Relaxed structures: Pn-3m Cu2O(111) on Pmc21 AlInN2(100) [wurtzite (11-20)]

2 cells of Cu2O(111) on 2 of AlInN2(100), with [10-1] along [010]; the film is strained by +3.4% and −3.9% in the plane and +0.4% along its normal. The learned potential PET-MAD placed the film on the substrate, for up to three pairs of terminations. DFT then relaxed up to 6 Å on each side of the interface, with the rest of the substrate held and the rest of the film rigid, and the same atoms of each slab alone.

The interface (24 Al, 72 Cu, 24 In, 48 N and 36 O atoms), relaxed in r2SCAN+rVV10:
204
Lattice="0 5.7621 0 -10.7364 0 0 0 0 53.76" pbc="T T F"
In -7.981 0.914 6.94
In -2.613 0.914 6.94
N -5.925 1.071 6.899
N -0.557 1.071 6.899
N -8.611 4.695 6.901
N -3.243 4.695 6.901
In -10.666 4.851 6.938
In -5.298 4.851 6.938
N -8.867 2.113 8.444
N -3.499 2.113 8.444
N -6.182 3.653 8.443
N -0.814 3.653 8.443
Al -5.379 1.951 8.46
Al -0.011 1.951 8.46
Al -8.063 3.813 8.46
Al -2.695 3.813 8.46
In -8.062 1.01 10.123
In -2.693 1.01 10.123
N -5.878 1.095 10.126
N -0.51 1.095 10.126
N -8.561 4.669 10.128
N -3.193 4.669 10.128
In -5.377 4.753 10.124
In -0.009 4.753 10.124
Al -10.725 1.957 11.759
Al -5.357 1.957 11.759
N -8.849 2.109 11.759
N -3.481 2.109 11.759
N -6.165 3.653 11.759
N -0.796 3.653 11.759
Al -8.041 3.805 11.759
Al -2.673 3.805 11.759
In -8.048 1.014 13.403
In -2.68 1.014 13.403
N -5.867 1.093 13.403
N -0.499 1.093 13.403
In -10.732 4.748 13.403
N -8.551 4.669 13.403
In -5.364 4.748 13.403
N -3.183 4.669 13.403
Al -10.725 1.957 15.047
Al -5.357 1.957 15.047
N -8.849 2.109 15.047
N -3.481 2.109 15.047
N -6.165 3.653 15.047
N -0.796 3.653 15.047
Al -8.041 3.805 15.047
Al -2.673 3.805 15.047
In -8.048 1.014 16.691
In -2.68 1.014 16.691
N -5.867 1.093 16.691
N -0.499 1.093 16.691
In -10.732 4.748 16.691
N -8.551 4.669 16.691
In -5.364 4.748 16.691
N -3.183 4.669 16.691
Al -10.725 1.957 18.335
Al -5.357 1.957 18.335
N -8.849 2.109 18.335
N -3.481 2.109 18.335
N -6.165 3.653 18.335
N -0.796 3.653 18.335
Al -8.041 3.805 18.335
Al -2.673 3.805 18.335
In -8.048 1.014 19.979
In -2.68 1.014 19.979
N -5.867 1.093 19.979
N -0.499 1.093 19.979
In -10.732 4.748 19.979
N -8.551 4.669 19.979
In -5.364 4.748 19.979
N -3.183 4.669 19.979
Al -10.72 1.971 21.606
Al -5.359 1.977 21.575
N -8.844 2.101 21.646
N -6.148 3.675 21.624
Al -8.037 3.804 21.592
Al -2.67 3.789 21.619
N -3.466 2.075 21.668
N -0.789 3.672 21.657
N -8.59 4.713 23.143
N -5.943 1.11 23.176
N -0.511 1.095 23.27
N -3.2 4.641 23.254
In -5.381 4.821 23.288
In -8.109 1.029 23.367
In -2.689 0.963 23.352
In -0.005 4.759 23.352
Al -5.4 2.176 24.567
Al -10.664 2.076 24.748
Al -8.066 3.943 24.787
N -3.605 2.051 24.939
N -6.22 3.742 24.883
Al -2.73 3.73 24.852
N -8.847 2.217 25.003
N -0.863 3.624 24.984
O -8.795 5.063 25.948
O -3.27 4.424 26.418
Cu -9.915 0.621 26.734
Cu -4.142 1.458 26.658
Cu -7.868 2.102 26.715
Cu -0.071 4.035 26.695
Cu -5.108 4.008 26.846
Cu -2.062 5.716 27.022
O -0.867 1.361 27.232
Cu -2.182 2.875 27.329
Cu -7.496 5.36 27.325
O -6.78 3.457 27.555
O -4.824 1.143 28.385
O -10.207 4.103 28.535
Cu -6.574 1.143 28.996
Cu -0.985 1.288 29.097
Cu -9.269 2.642 29.144
Cu -3.966 2.624 29.141
Cu -3.924 5.497 29.138
Cu -1.187 4.14 29.243
Cu -9.231 5.534 29.189
Cu -6.608 3.914 29.27
O -8.258 1.23 29.785
O -2.968 4.066 29.79
O -1.203 1.27 30.95
O -6.568 4.163 31.068
Cu -8.303 1.272 31.611
Cu -2.935 1.273 31.612
Cu -5.616 2.713 31.61
Cu -0.249 2.712 31.612
Cu -8.303 4.154 31.612
Cu -2.935 4.153 31.611
Cu -5.618 5.593 31.612
Cu -0.248 5.595 31.61
O -4.669 1.272 32.231
O -10.037 4.153 32.231
O -8.357 1.272 33.448
O -2.989 4.154 33.448
Cu -10.092 1.273 34.068
Cu -4.724 1.272 34.068
Cu -7.407 2.712 34.068
Cu -2.038 2.713 34.067
Cu -10.092 4.153 34.068
Cu -4.724 4.154 34.068
Cu -7.406 5.595 34.067
Cu -2.039 5.593 34.068
O -1.09 1.272 34.688
O -6.458 4.153 34.688
O -4.778 1.272 35.905
O -10.147 4.154 35.905
Cu -6.514 1.273 36.525
Cu -1.145 1.272 36.525
Cu -9.195 2.713 36.523
Cu -3.828 2.712 36.525
Cu -6.514 4.153 36.525
Cu -1.145 4.154 36.525
Cu -9.196 5.593 36.525
Cu -3.827 5.595 36.523
O -8.247 1.272 37.144
O -2.879 4.153 37.144
O -1.2 1.272 38.361
O -6.568 4.154 38.361
Cu -8.303 1.272 38.981
Cu -2.935 1.273 38.981
Cu -5.616 2.713 38.98
Cu -0.249 2.712 38.982
Cu -8.303 4.154 38.981
Cu -2.935 4.153 38.981
Cu -5.618 5.593 38.982
Cu -0.248 5.595 38.98
O -4.669 1.272 39.601
O -10.037 4.153 39.601
O -8.357 1.272 40.818
O -2.989 4.154 40.818
Cu -10.092 1.273 41.438
Cu -4.724 1.272 41.438
Cu -7.407 2.712 41.438
Cu -2.038 2.713 41.437
Cu -10.092 4.153 41.438
Cu -4.724 4.154 41.438
Cu -7.406 5.595 41.437
Cu -2.039 5.593 41.438
O -1.09 1.272 42.058
O -6.458 4.153 42.058
O -4.819 1.28 43.245
O -10.187 4.161 43.245
Cu -3.79 2.724 43.724
Cu -9.158 5.605 43.724
Cu -9.193 2.716 43.776
Cu -3.825 5.598 43.776
Cu -6.546 1.272 43.87
Cu -1.412 1.262 43.883
Cu -6.78 4.144 43.883
Cu -1.178 4.153 43.87
O -8.273 1.285 44.453
O -2.905 4.166 44.453
O -1.72 1.251 45.718
O -7.088 4.132 45.718
Cu -9.472 1.119 45.931
Cu -4.103 4 45.931
Cu -3.51 1.309 46.199
Cu -6.082 2.67 46.24
Cu -0.654 2.682 46.203
Cu -8.878 4.19 46.199
Cu -6.022 5.563 46.203
Cu -0.714 5.551 46.24
O -5.182 1.245 46.884
O -10.55 4.127 46.884

The strained slab of Pn-3m Cu2O(111) alone (72 Cu and 36 O atoms), relaxed in r2SCAN+rVV10:
108
Lattice="0 5.7621 0 -10.7364 0 0 0 0 34.56" pbc="T T F"
O -7.854 1.165 6.903
O -2.487 4.244 6.903
Cu -6.96 2.595 7.535
Cu -1.593 2.813 7.536
Cu -9.518 1.333 7.594
Cu -4.15 4.079 7.595
Cu -7.017 5.482 7.583
Cu -1.649 5.69 7.582
Cu -3.544 1.478 7.903
Cu -8.912 3.926 7.9
O -0.582 1.361 8.054
O -5.951 4.048 8.055
O -4.787 1.242 9.327
O -10.155 4.177 9.322
Cu -0.927 1.306 9.891
Cu -6.296 4.107 9.892
Cu -6.498 1.249 9.964
Cu -1.128 4.17 9.963
Cu -9.211 5.591 10.003
Cu -3.843 5.589 10.005
Cu -9.26 2.744 10.09
Cu -3.889 2.675 10.089
O -8.239 1.282 10.555
O -2.868 4.138 10.555
O -1.23 1.268 11.722
O -6.598 4.151 11.722
Cu -8.329 1.269 12.369
Cu -2.961 1.269 12.369
Cu -5.643 2.71 12.367
Cu -0.276 2.709 12.369
Cu -8.329 4.151 12.369
Cu -2.961 4.15 12.369
Cu -5.644 5.59 12.369
Cu -0.274 5.591 12.367
O -4.695 1.268 12.988
O -10.063 4.15 12.988
O -8.383 1.269 14.205
O -3.015 4.15 14.205
Cu -10.119 1.269 14.825
Cu -4.75 1.269 14.825
Cu -7.433 2.709 14.825
Cu -2.064 2.71 14.824
Cu -10.119 4.15 14.825
Cu -4.75 4.151 14.825
Cu -7.432 5.591 14.824
Cu -2.065 5.59 14.825
O -1.116 1.268 15.445
O -6.484 4.15 15.445
O -4.805 1.269 16.662
O -10.173 4.15 16.662
Cu -6.54 1.269 17.282
Cu -1.172 1.269 17.282
Cu -9.221 2.71 17.28
Cu -3.854 2.709 17.282
Cu -6.54 4.15 17.282
Cu -1.172 4.151 17.282
Cu -9.223 5.59 17.282
Cu -3.853 5.591 17.28
O -8.274 1.268 17.901
O -2.906 4.15 17.901
O -1.226 1.269 19.118
O -6.594 4.15 19.118
Cu -8.329 1.269 19.738
Cu -2.961 1.269 19.738
Cu -5.643 2.71 19.737
Cu -0.276 2.709 19.739
Cu -8.329 4.151 19.738
Cu -2.961 4.15 19.738
Cu -5.644 5.59 19.739
Cu -0.274 5.591 19.737
O -4.695 1.268 20.358
O -10.063 4.15 20.358
O -8.383 1.269 21.575
O -3.015 4.15 21.575
Cu -10.119 1.269 22.195
Cu -4.75 1.269 22.195
Cu -7.433 2.709 22.195
Cu -2.064 2.71 22.194
Cu -10.119 4.15 22.195
Cu -4.75 4.151 22.195
Cu -7.432 5.591 22.194
Cu -2.065 5.59 22.195
O -1.116 1.268 22.815
O -6.484 4.15 22.815
O -4.845 1.277 24.002
O -10.213 4.158 24.002
Cu -9.219 2.713 24.533
Cu -3.816 2.721 24.482
Cu -9.184 5.602 24.482
Cu -3.851 5.594 24.533
Cu -6.572 1.269 24.627
Cu -1.438 1.259 24.64
Cu -6.806 4.14 24.64
Cu -1.204 4.15 24.627
O -8.3 1.282 25.21
O -2.931 4.163 25.21
O -1.746 1.247 26.475
O -7.115 4.128 26.475
Cu -9.498 1.116 26.688
Cu -4.13 3.997 26.688
Cu -3.536 1.306 26.956
Cu -6.109 2.667 26.997
Cu -0.68 2.679 26.96
Cu -8.904 4.186 26.956
Cu -0.74 5.548 26.997
Cu -6.049 5.56 26.96
O -5.208 1.242 27.641
O -10.576 4.123 27.641

The interface (24 Al, 72 Cu, 24 In, 48 N and 36 O atoms), relaxed in r2SCAN+rVV10:
204
Lattice="0 5.7621 0 -10.7364 0 0 0 0 53.76" pbc="T T F"
N -8.913 2.096 6.729
N -3.545 2.096 6.729
N -6.229 3.668 6.727
N -0.86 3.668 6.727
Al -10.662 2.176 7.042
Al -5.294 2.176 7.042
Al -7.977 3.588 7.043
Al -2.609 3.588 7.043
In -8.078 0.976 8.313
In -2.71 0.976 8.313
In -5.394 4.79 8.314
In -0.026 4.79 8.314
N -5.904 1.093 8.435
N -0.536 1.093 8.435
N -8.587 4.671 8.436
N -3.219 4.671 8.436
N -8.835 2.084 10.024
N -3.467 2.084 10.024
N -6.149 3.679 10.023
N -0.781 3.679 10.023
Al -10.721 1.969 10.072
Al -5.353 1.969 10.072
Al -8.036 3.794 10.072
Al -2.668 3.794 10.072
In -8.048 1.014 11.684
In -2.68 1.014 11.684
N -5.867 1.093 11.684
N -0.499 1.093 11.684
In -10.732 4.748 11.684
N -8.551 4.669 11.684
In -5.364 4.748 11.684
N -3.183 4.669 11.684
Al -10.725 1.957 13.329
Al -5.357 1.957 13.329
N -8.849 2.109 13.329
N -3.481 2.109 13.329
N -6.165 3.653 13.329
N -0.796 3.653 13.329
Al -8.041 3.805 13.329
Al -2.673 3.805 13.329
In -8.048 1.014 14.973
In -2.68 1.014 14.973
N -5.867 1.093 14.973
N -0.499 1.093 14.973
In -10.732 4.748 14.973
N -8.551 4.669 14.973
In -5.364 4.748 14.973
N -3.183 4.669 14.973
Al -10.725 1.957 16.616
Al -5.357 1.957 16.616
N -8.849 2.109 16.616
N -3.481 2.109 16.616
N -6.165 3.653 16.616
N -0.796 3.653 16.616
Al -8.041 3.805 16.616
Al -2.673 3.805 16.616
In -8.048 1.014 18.261
In -2.68 1.014 18.261
N -5.867 1.093 18.261
N -0.499 1.093 18.261
In -10.732 4.748 18.261
N -8.551 4.669 18.261
In -5.364 4.748 18.261
N -3.183 4.669 18.261
Al -10.725 1.957 19.904
Al -5.357 1.957 19.904
N -8.849 2.109 19.904
N -3.481 2.109 19.904
N -6.165 3.653 19.904
N -0.796 3.653 19.904
Al -8.041 3.805 19.904
Al -2.673 3.805 19.904
In -8.064 0.969 21.542
N -5.89 1.045 21.474
N -0.515 1.085 21.49
In -2.685 1.028 21.555
N -8.57 4.624 21.57
In -5.38 4.714 21.583
N -3.192 4.688 21.559
In -0.018 4.749 21.571
Al -5.415 1.875 23.107
Al -0.019 1.942 23.122
N -8.871 2.009 23.233
N -3.55 2.18 23.171
N -6.204 3.566 23.214
N -0.813 3.645 23.226
Al -8.078 3.714 23.211
Al -2.681 3.86 23.224
N -5.999 0.798 24.54
N -0.654 0.96 24.533
In -2.803 1.113 24.802
N -8.631 4.507 24.834
N -3.218 4.744 24.842
In -8.119 0.861 24.88
In -5.356 4.546 24.895
In -0.054 4.715 24.928
Cu -5.548 1.823 25.998
Cu -0.736 1.806 26.192
Cu -8.49 3.666 26.555
Cu -3.097 5.207 26.731
O -5.052 3.308 26.939
O -10.506 0.143 27.048
Cu -3.287 2.798 27.25
Cu -8.73 0.404 27.387
Cu -0.575 4.328 27.441
Cu -6.073 4.75 27.451
O -6.906 0.627 27.551
O -1.46 2.724 27.638
O -8.543 3.168 28.455
O -3.153 0.027 28.576
Cu -4.114 1.455 29.338
Cu -6.865 3.09 29.311
Cu -1.46 0.121 29.394
Cu -6.882 0.428 29.375
Cu -9.476 1.796 29.374
Cu -1.393 2.827 29.443
Cu -4.106 4.406 29.39
Cu -9.438 4.546 29.354
O -10.41 0.265 29.982
O -5.097 2.933 29.964
O -6.737 0.169 31.191
O -1.365 3.053 31.243
Cu -10.371 0.17 31.795
Cu -5.003 0.171 31.795
Cu -7.688 1.61 31.795
Cu -2.321 1.611 31.793
Cu -10.371 3.051 31.795
Cu -5.003 3.051 31.795
Cu -7.689 4.492 31.793
Cu -2.32 4.491 31.795
O -3.269 0.17 32.414
O -8.637 3.051 32.414
O -10.317 0.17 33.631
O -4.949 3.051 33.631
Cu -5.9 1.611 34.25
Cu -0.532 4.492 34.25
Cu -8.582 0.171 34.251
Cu -3.213 0.17 34.251
Cu -0.531 1.61 34.252
Cu -8.582 3.051 34.251
Cu -3.213 3.051 34.251
Cu -5.899 4.491 34.252
O -6.848 0.17 34.871
O -1.48 3.051 34.871
O -3.159 0.17 36.088
O -8.527 3.051 36.088
Cu -6.792 0.17 36.708
Cu -1.424 0.171 36.708
Cu -9.479 1.611 36.707
Cu -4.109 1.61 36.708
Cu -6.792 3.051 36.708
Cu -1.424 3.051 36.708
Cu -9.478 4.491 36.708
Cu -4.111 4.492 36.707
O -10.427 0.17 37.328
O -5.058 3.051 37.328
O -6.738 0.17 38.545
O -1.37 3.051 38.545
Cu -10.371 0.17 39.164
Cu -5.003 0.171 39.165
Cu -7.688 1.61 39.165
Cu -2.321 1.611 39.163
Cu -10.371 3.051 39.165
Cu -5.003 3.051 39.164
Cu -7.689 4.492 39.163
Cu -2.32 4.491 39.165
O -3.269 0.17 39.784
O -8.637 3.051 39.784
O -10.317 0.17 41.001
O -4.949 3.051 41.001
Cu -8.582 0.171 41.621
Cu -3.213 0.17 41.621
Cu -5.9 1.611 41.62
Cu -0.531 1.61 41.621
Cu -8.582 3.051 41.621
Cu -3.213 3.051 41.621
Cu -5.899 4.491 41.621
Cu -0.532 4.492 41.62
O -6.848 0.17 42.241
O -1.48 3.051 42.241
O -3.119 0.178 43.428
O -8.487 3.059 43.428
Cu -4.148 1.622 43.908
Cu -9.516 4.503 43.908
Cu -9.481 1.614 43.959
Cu -4.113 4.495 43.959
Cu -6.526 0.16 44.066
Cu -1.391 0.17 44.053
Cu -1.158 3.041 44.066
Cu -6.76 3.051 44.053
O -10.401 0.183 44.636
O -5.032 3.064 44.636
O -6.218 0.148 45.901
O -0.849 3.03 45.901
Cu -9.203 0.017 46.114
Cu -3.834 2.898 46.114
Cu -4.428 0.206 46.382
Cu -7.284 1.58 46.386
Cu -1.855 1.568 46.423
Cu -9.796 3.088 46.382
Cu -7.223 4.449 46.423
Cu -1.915 4.461 46.386
O -2.756 0.143 47.067
O -8.124 3.024 47.067
